Relaxed crystal structures

ThTcB4 (Cmmm), relaxed in r2SCAN:
{"group": "Cmmm", "cell": {"a": 7.467, "b": 9.543, "c": 3.745}, "sites": [["Th", "4i", 0, 0.1986, 0], ["Tc", "4g", 0.3181, 0, 0], ["B", "4h", 0.1314, 0, 0.5], ["B", "4j", 0, 0.4112, 0.5], ["B", "8q", 0.2189, 0.3448, 0.5]]}

LuCrB4 (Cmmm), relaxed in PBEsol:
{"group": "Cmmm", "cell": {"a": 7.161, "b": 9.205, "c": 3.33}, "sites": [["Lu", "4i", 0, 0.1982, 0], ["Cr", "4g", 0.3365, 0, 0], ["B", "4h", 0.1257, 0, 0.5], ["B", "4j", 0, 0.4076, 0.5], ["B", "8q", 0.2252, 0.343, 0.5]]}

YbCrB4 (Cmmm), relaxed in r2SCAN:
{"group": "Cmmm", "cell": {"a": 7.272, "b": 9.322, "c": 3.406}, "sites": [["Yb", "4i", 0, 0.1962, 0], ["Cr", "4g", 0.3349, 0, 0], ["B", "4h", 0.1265, 0, 0.5], ["B", "4j", 0, 0.4077, 0.5], ["B", "8q", 0.2238, 0.3437, 0.5]]}

LuMnB4 (Cmmm), relaxed in r2SCAN:
{"group": "Cmmm", "cell": {"a": 7.221, "b": 9.256, "c": 3.313}, "sites": [["Lu", "4i", 0, 0.1999, 0], ["Mn", "4g", 0.3258, 0, 0], ["B", "4h", 0.1245, 0, 0.5], ["B", "4j", 0, 0.408, 0.5], ["B", "8q", 0.2235, 0.3426, 0.5]]}

YbMnB4 (Cmmm), relaxed in r2SCAN:
{"group": "Cmmm", "cell": {"a": 7.26, "b": 9.323, "c": 3.328}, "sites": [["Yb", "4i", 0, 0.1981, 0], ["Mn", "4g", 0.3285, 0, 0], ["B", "4h", 0.1264, 0, 0.5], ["B", "4j", 0, 0.408, 0.5], ["B", "8q", 0.2229, 0.3426, 0.5]]}

EuMnB4 (Cmmm), relaxed in r2SCAN:
{"group": "Cmmm", "cell": {"a": 7.402, "b": 9.513, "c": 3.446}, "sites": [["Eu", "4i", 0, 0.1975, 0], ["Mn", "4g", 0.3297, 0, 0], ["B", "4h", 0.1322, 0, 0.5], ["B", "4j", 0, 0.4098, 0.5], ["B", "8q", 0.2209, 0.3448, 0.5]]}

AmCrB4 (Cmmm), relaxed in r2SCAN:
{"group": "Cmmm", "cell": {"a": 7.353, "b": 9.452, "c": 3.496}, "sites": [["Am", "4i", 0, 0.1958, 0], ["Cr", "4g", 0.3332, 0, 0], ["B", "4h", 0.1297, 0, 0.5], ["B", "4j", 0, 0.4091, 0.5], ["B", "8q", 0.2223, 0.3448, 0.5]]}

YbFeB4 (Cmmm), relaxed in r2SCAN:
{"group": "Cmmm", "cell": {"a": 7.198, "b": 9.255, "c": 3.309}, "sites": [["Yb", "4i", 0, 0.1995, 0], ["Fe", "4g", 0.3304, 0, 0], ["B", "4h", 0.1287, 0, 0.5], ["B", "4j", 0, 0.4084, 0.5], ["B", "8q", 0.2229, 0.3437, 0.5]]}

YbMnB4 (P6/mmm), relaxed in r2SCAN:
{"group": "P6/mmm", "cell": {"a": 3.09, "c": 6.83}, "sites": [["Yb", "1a", 0, 0, 0], ["Mn", "1b", 0, 0, 0.5], ["B", "4h", "1/3", "2/3", 0.2832]]}

YbMnB4 (P4/mmm), relaxed in r2SCAN:
{"group": "P4/mmm", "cell": {"a": 4.237, "c": 3.503}, "sites": [["Yb", "1a", 0, 0, 0], ["Mn", "1c", 0.5, 0.5, 0], ["B", "4o", 0.2, 0.5, 0.5]]}
